Relaxed structures from a DFT study of SiI3CH3 adsorbed on Si-terminated TaSi2(10-12)

They can include metastable forms and reference structures, such as a clean host or a free molecule. Learned potentials proposed many of the starting structures, and made any amorphous part.

A slab (CH3I3Si61Ta27), relaxed in rev-vdW-DF2 with the first 45 atoms held:
95
Lattice="14.3049 0 0 -4.6427 10.6756 0 0 0 27.5" pbc="T T F"
Si 10.787 1.638 6
Si 6.519 2.264 6.038
Si -0.298 5.197 6
Si 9.74 5.822 6.038
Si 2.923 8.755 6
Si -1.344 9.381 6.038
Si 13.721 0.529 6.488
Si 2.636 4.087 6.488
Si 5.857 7.646 6.488
Ta 8.317 0.564 6.88
Si 4.068 1.101 6.86
Ta 11.538 4.123 6.88
Si 7.289 4.66 6.86
Ta 0.454 7.681 6.88
Si 10.509 8.218 6.86
Ta 0.257 3.004 7.31
Ta 3.478 6.563 7.31
Ta 6.698 10.121 7.31
Ta 1.67 0.107 7.74
Ta 4.891 3.665 7.74
Ta 8.112 7.224 7.74
Si 9.069 3.049 7.759
Si -2.015 6.607 7.759
Si 1.205 10.166 7.759
Si 12.182 1.921 8.132
Si 1.098 5.48 8.132
Si 4.319 9.038 8.132
Si 6.761 2.045 8.581
Si 2.493 2.671 8.62
Si 9.981 5.604 8.581
Si 5.714 6.229 8.62
Si -1.103 9.162 8.581
Si 8.935 9.788 8.62
Si 9.695 0.936 9.069
Si -1.389 4.494 9.069
Si 1.831 8.053 9.069
Si 0.042 1.508 9.442
Si 3.263 5.067 9.442
Si 6.483 8.625 9.442
Ta 4.291 0.971 9.461
Ta 7.512 4.53 9.461
Ta 10.733 8.088 9.461
Ta 10.536 3.411 9.891
Ta -0.548 6.97 9.891
Ta 2.672 10.528 9.891
Ta 11.949 0.514 10.302
Si 5.05 3.441 10.314
Ta 0.862 4.073 10.297
Si 8.267 7.001 10.312
Ta 4.086 7.632 10.3
Si -2.817 10.557 10.314
Si 8.178 2.327 10.699
Si 11.4 5.884 10.697
Si 0.315 9.443 10.698
Si 2.696 2.453 11.237
Si 12.778 3.084 11.174
Si 1.692 6.642 11.175
Si 4.913 10.201 11.175
Si 5.924 6.016 11.258
Si 9.144 9.576 11.262
Si 5.643 1.364 11.727
Si 8.867 4.919 11.716
Si -2.213 8.477 11.715
Ta 0.287 1.411 12.023
Ta 3.505 4.965 12.018
Ta 6.729 8.527 12.023
Si 10.405 1.924 12.207
Si -0.68 5.482 12.206
Si 2.536 9.044 12.207
Ta 3.324 0.231 12.391
Ta 6.543 3.79 12.393
Ta 9.766 7.347 12.388
Ta 7.914 0.912 12.839
Ta 11.134 4.473 12.84
Ta 0.052 8.028 12.841
Si 12.21 0.264 12.944
Si 1.136 3.816 12.936
Si 4.342 7.38 12.936
Si 4.1 2.679 13.236
Si 7.375 6.229 13.241
Si -3.705 9.785 13.242
Si 12.766 2.645 13.576
Si 8.873 3.308 13.616
Si 1.669 6.182 13.58
Si -2.216 6.87 13.62
Si 4.891 9.75 13.578
Si 1.006 10.423 13.624
H 4.807 6.135 15.567
I 6.005 2.847 16.468
I 2.123 3.872 16.636
C 4.82 6.186 16.668
H 5.824 6.487 17.002
H 4.081 6.928 17.006
Si 4.403 4.507 17.36
I 4.498 4.536 19.814

A slab (CH3I3Si61Ta27), relaxed in rev-vdW-DF2 with the first 45 atoms held:
95
Lattice="14.3049 0 0 -4.6427 10.6756 0 0 0 27.5" pbc="T T F"
Si 10.787 1.638 6
Si 6.519 2.264 6.038
Si -0.298 5.197 6
Si 9.74 5.822 6.038
Si 2.923 8.755 6
Si -1.344 9.381 6.038
Si 13.721 0.529 6.488
Si 2.636 4.087 6.488
Si 5.857 7.646 6.488
Ta 8.317 0.564 6.88
Si 4.068 1.101 6.86
Ta 11.538 4.123 6.88
Si 7.289 4.66 6.86
Ta 0.454 7.681 6.88
Si 10.509 8.218 6.86
Ta 0.257 3.004 7.31
Ta 3.478 6.563 7.31
Ta 6.698 10.121 7.31
Ta 1.67 0.107 7.74
Ta 4.891 3.665 7.74
Ta 8.112 7.224 7.74
Si 9.069 3.049 7.759
Si -2.015 6.607 7.759
Si 1.205 10.166 7.759
Si 12.182 1.921 8.132
Si 1.098 5.48 8.132
Si 4.319 9.038 8.132
Si 6.761 2.045 8.581
Si 2.493 2.671 8.62
Si 9.981 5.604 8.581
Si 5.714 6.229 8.62
Si -1.103 9.162 8.581
Si 8.935 9.788 8.62
Si 9.695 0.936 9.069
Si -1.389 4.494 9.069
Si 1.831 8.053 9.069
Si 0.042 1.508 9.442
Si 3.263 5.067 9.442
Si 6.483 8.625 9.442
Ta 4.291 0.971 9.461
Ta 7.512 4.53 9.461
Ta 10.733 8.088 9.461
Ta 10.536 3.411 9.891
Ta -0.548 6.97 9.891
Ta 2.672 10.528 9.891
Ta 11.95 0.518 10.303
Si 5.046 3.443 10.309
Ta 0.863 4.077 10.306
Si 8.268 7.002 10.311
Ta 4.086 7.631 10.303
Si -2.817 10.573 10.306
Si 8.179 2.329 10.695
Si 11.4 5.876 10.734
Si 0.317 9.445 10.691
Si 12.773 3.096 11.169
Si 1.693 6.64 11.173
Si 9.15 9.582 11.248
Si 4.919 10.202 11.173
Si 2.708 2.468 11.256
Si 5.93 6.022 11.252
Si 5.647 1.366 11.717
Si 8.896 4.923 11.718
Si -2.197 8.506 11.665
Ta 0.296 1.412 12.013
Ta 3.513 4.971 12.025
Ta 6.735 8.527 12.022
Si 10.411 1.912 12.206
Si -0.683 5.491 12.245
Si 2.543 9.04 12.203
Ta 3.325 0.242 12.382
Ta 6.549 3.794 12.376
Ta 9.765 7.369 12.393
Ta 7.911 0.902 12.83
Ta 0.057 8.043 12.839
Si 12.225 0.232 12.948
Si 1.131 3.824 12.947
Ta 11.157 4.468 12.938
Si 4.363 7.357 12.945
Si 4.146 2.67 13.246
Si 7.386 6.227 13.235
Si -3.71 9.797 13.235
Si 12.799 2.588 13.54
Si 8.83 3.284 13.571
Si 1.679 6.206 13.577
Si -2.222 7.002 13.578
Si 4.852 9.707 13.567
Si 1.001 10.428 13.617
I 11.269 5.076 15.97
I 10.321 1.214 16.504
I -0.14 2.376 16.764
Si 11.832 2.983 17.285
C 11.642 3.386 19.099
H 10.601 3.671 19.308
H 12.311 4.215 19.371
H 11.902 2.502 19.7

A slab (CH3I3Si61Ta27), relaxed in rev-vdW-DF2 with the first 45 atoms held:
95
Lattice="14.3049 0 0 -4.6427 10.6756 0 0 0 27.5" pbc="T T F"
Si 10.787 1.638 6
Si 6.519 2.264 6.038
Si -0.298 5.197 6
Si 9.74 5.822 6.038
Si 2.923 8.755 6
Si -1.344 9.381 6.038
Si 13.721 0.529 6.488
Si 2.636 4.087 6.488
Si 5.857 7.646 6.488
Ta 8.317 0.564 6.88
Si 4.068 1.101 6.86
Ta 11.538 4.123 6.88
Si 7.289 4.66 6.86
Ta 0.454 7.681 6.88
Si 10.509 8.218 6.86
Ta 0.257 3.004 7.31
Ta 3.478 6.563 7.31
Ta 6.698 10.121 7.31
Ta 1.67 0.107 7.74
Ta 4.891 3.665 7.74
Ta 8.112 7.224 7.74
Si 9.069 3.049 7.759
Si -2.015 6.607 7.759
Si 1.205 10.166 7.759
Si 12.182 1.921 8.132
Si 1.098 5.48 8.132
Si 4.319 9.038 8.132
Si 6.761 2.045 8.581
Si 2.493 2.671 8.62
Si 9.981 5.604 8.581
Si 5.714 6.229 8.62
Si -1.103 9.162 8.581
Si 8.935 9.788 8.62
Si 9.695 0.936 9.069
Si -1.389 4.494 9.069
Si 1.831 8.053 9.069
Si 0.042 1.508 9.442
Si 3.263 5.067 9.442
Si 6.483 8.625 9.442
Ta 4.291 0.971 9.461
Ta 7.512 4.53 9.461
Ta 10.733 8.088 9.461
Ta 10.536 3.411 9.891
Ta -0.548 6.97 9.891
Ta 2.672 10.528 9.891
Ta 11.95 0.518 10.304
Si 5.042 3.441 10.304
Ta 0.862 4.077 10.304
Si 8.269 7.004 10.307
Ta 4.086 7.633 10.301
Si -2.816 10.569 10.307
Si 8.178 2.324 10.695
Si 11.402 5.882 10.728
Si 0.316 9.444 10.692
Si 12.773 3.095 11.177
Si 5.925 6.025 11.248
Si 1.695 6.638 11.162
Si 4.917 10.197 11.172
Si 2.706 2.465 11.257
Si 9.147 9.584 11.253
Si 5.646 1.363 11.717
Si 8.888 4.928 11.72
Si -2.204 8.498 11.682
Ta 0.293 1.411 12.017
Ta 3.514 4.972 12.024
Ta 6.734 8.529 12.023
Si 10.423 1.915 12.214
Si -0.676 5.485 12.227
Si 2.542 9.038 12.205
Ta 3.325 0.239 12.383
Ta 6.536 3.797 12.367
Ta 9.767 7.368 12.379
Ta 7.909 0.895 12.834
Ta 0.052 8.037 12.834
Si 1.144 3.833 12.94
Ta 11.147 4.478 12.934
Si 4.359 7.379 12.943
Si 12.227 0.239 12.95
Si 4.148 2.668 13.243
Si 7.373 6.234 13.231
Si -3.705 9.788 13.237
Si 8.799 3.254 13.541
Si 12.803 2.609 13.554
Si 1.721 6.245 13.562
Si -2.219 6.948 13.588
Si 4.889 9.746 13.576
Si 0.998 10.427 13.618
H -0.152 5.231 15.625
I 10.525 4.577 15.926
H -0.242 3.76 16.652
C -0.255 4.86 16.658
H 0.586 5.235 17.26
Si -1.861 5.474 17.376
I -1.918 7.931 17.398
I 12.083 4.573 19.636

A slab (CH3I3Si61Ta27), relaxed in rev-vdW-DF2 with the first 45 atoms held:
95
Lattice="14.3049 0 0 -4.6427 10.6756 0 0 0 27.5" pbc="T T F"
Si 10.787 1.638 6
Si 6.519 2.264 6.038
Si -0.298 5.197 6
Si 9.74 5.822 6.038
Si 2.923 8.755 6
Si -1.344 9.381 6.038
Si 13.721 0.529 6.488
Si 2.636 4.087 6.488
Si 5.857 7.646 6.488
Ta 8.317 0.564 6.88
Si 4.068 1.101 6.86
Ta 11.538 4.123 6.88
Si 7.289 4.66 6.86
Ta 0.454 7.681 6.88
Si 10.509 8.218 6.86
Ta 0.257 3.004 7.31
Ta 3.478 6.563 7.31
Ta 6.698 10.121 7.31
Ta 1.67 0.107 7.74
Ta 4.891 3.665 7.74
Ta 8.112 7.224 7.74
Si 9.069 3.049 7.759
Si -2.015 6.607 7.759
Si 1.205 10.166 7.759
Si 12.182 1.921 8.132
Si 1.098 5.48 8.132
Si 4.319 9.038 8.132
Si 6.761 2.045 8.581
Si 2.493 2.671 8.62
Si 9.981 5.604 8.581
Si 5.714 6.229 8.62
Si -1.103 9.162 8.581
Si 8.935 9.788 8.62
Si 9.695 0.936 9.069
Si -1.389 4.494 9.069
Si 1.831 8.053 9.069
Si 0.042 1.508 9.442
Si 3.263 5.067 9.442
Si 6.483 8.625 9.442
Ta 4.291 0.971 9.461
Ta 7.512 4.53 9.461
Ta 10.733 8.088 9.461
Ta 10.536 3.411 9.891
Ta -0.548 6.97 9.891
Ta 2.672 10.528 9.891
Ta 11.947 0.519 10.305
Si 5.05 3.448 10.308
Ta 0.866 4.075 10.302
Si 8.271 7.007 10.306
Ta 4.087 7.637 10.307
Si -2.822 10.559 10.303
Si 8.183 2.324 10.733
Si 11.399 5.887 10.691
Si 0.314 9.441 10.695
Si 12.781 3.079 11.158
Si 1.697 6.638 11.173
Si 4.912 10.205 11.151
Si 2.705 2.469 11.251
Si 5.927 6.022 11.254
Si 9.147 9.583 11.256
Si 5.675 1.37 11.706
Si 8.876 4.935 11.693
Si -2.219 8.482 11.718
Ta 0.293 1.412 12.027
Ta 3.515 4.969 12.025
Ta 6.737 8.525 12.012
Si 10.407 1.935 12.233
Si -0.678 5.48 12.205
Si 2.555 9.027 12.216
Ta 3.316 0.24 12.363
Ta 6.547 3.804 12.388
Ta 9.766 7.355 12.382
Ta 11.136 4.482 12.83
Ta 0.045 8.011 12.834
Si 12.217 0.275 12.944
Ta 7.936 0.911 12.931
Si 1.141 3.817 12.945
Si 4.365 7.362 12.95
Si 4.166 2.671 13.23
Si 7.374 6.235 13.242
Si -3.72 9.784 13.245
Si 4.976 9.742 13.525
Si 0.932 10.381 13.525
Si 12.792 2.681 13.557
Si 8.868 3.389 13.61
Si 1.663 6.182 13.577
Si -2.222 6.87 13.619
I 7.448 0.88 15.947
I 5.875 9.035 16.675
I 11.148 2.315 16.978
Si 9.53 0.52 17.373
C 8.991 0.425 19.159
H 3.605 10.3 19.283
H 8.549 1.384 19.463
H 9.861 0.211 19.796

A slab (CH3I3Si61Ta27), relaxed in rev-vdW-DF2 with the first 45 atoms held:
95
Lattice="14.3049 0 0 -4.6427 10.6756 0 0 0 27.5" pbc="T T F"
Si 10.787 1.638 6
Si 6.519 2.264 6.038
Si -0.298 5.197 6
Si 9.74 5.822 6.038
Si 2.923 8.755 6
Si -1.344 9.381 6.038
Si 13.721 0.529 6.488
Si 2.636 4.087 6.488
Si 5.857 7.646 6.488
Ta 8.317 0.564 6.88
Si 4.068 1.101 6.86
Ta 11.538 4.123 6.88
Si 7.289 4.66 6.86
Ta 0.454 7.681 6.88
Si 10.509 8.218 6.86
Ta 0.257 3.004 7.31
Ta 3.478 6.563 7.31
Ta 6.698 10.121 7.31
Ta 1.67 0.107 7.74
Ta 4.891 3.665 7.74
Ta 8.112 7.224 7.74
Si 9.069 3.049 7.759
Si -2.015 6.607 7.759
Si 1.205 10.166 7.759
Si 12.182 1.921 8.132
Si 1.098 5.48 8.132
Si 4.319 9.038 8.132
Si 6.761 2.045 8.581
Si 2.493 2.671 8.62
Si 9.981 5.604 8.581
Si 5.714 6.229 8.62
Si -1.103 9.162 8.581
Si 8.935 9.788 8.62
Si 9.695 0.936 9.069
Si -1.389 4.494 9.069
Si 1.831 8.053 9.069
Si 0.042 1.508 9.442
Si 3.263 5.067 9.442
Si 6.483 8.625 9.442
Ta 4.291 0.971 9.461
Ta 7.512 4.53 9.461
Ta 10.733 8.088 9.461
Ta 10.536 3.411 9.891
Ta -0.548 6.97 9.891
Ta 2.672 10.528 9.891
Ta 11.948 0.517 10.302
Si 5.046 3.451 10.307
Ta 0.865 4.077 10.308
Si 8.262 6.999 10.307
Ta 4.083 7.636 10.306
Si -2.812 10.561 10.313
Si 8.179 2.326 10.693
Si 11.4 5.885 10.696
Si 0.317 9.441 10.73
Si 2.708 2.459 11.242
Si 12.779 3.083 11.175
Si 1.689 6.662 11.181
Si 9.141 9.576 11.238
Si 4.914 10.201 11.172
Si 5.928 6.024 11.258
Si 5.662 1.375 11.681
Si 8.869 4.922 11.715
Si -2.199 8.484 11.721
Ta 0.289 1.407 12.021
Ta 3.515 4.97 12.012
Ta 6.73 8.53 12.023
Si 10.405 1.923 12.205
Si -0.669 5.474 12.209
Si 2.538 9.05 12.235
Ta 3.324 0.249 12.399
Ta 6.548 3.797 12.383
Ta 9.762 7.353 12.371
Ta 7.916 0.923 12.842
Ta 11.133 4.461 12.837
Si 12.223 0.254 12.943
Si 4.356 7.384 12.945
Ta 0.059 8.034 12.927
Si 1.143 3.771 12.956
Si 4.161 2.69 13.22
Si 7.372 6.227 13.244
Si -3.735 9.786 13.222
Si 1.677 6.105 13.543
Si 12.739 2.619 13.576
Si 8.865 3.314 13.619
Si -2.258 6.833 13.56
Si 4.904 9.77 13.574
Si 1.002 10.514 13.596
I 0.387 8.05 16.02
H -3.374 8.073 16.146
I 2.731 0.712 16.403
C -3.035 8.103 17.194
Si -1.5 9.149 17.33
H -2.83 7.08 17.54
H 10.477 8.546 17.814
I -0.72 9.268 19.658
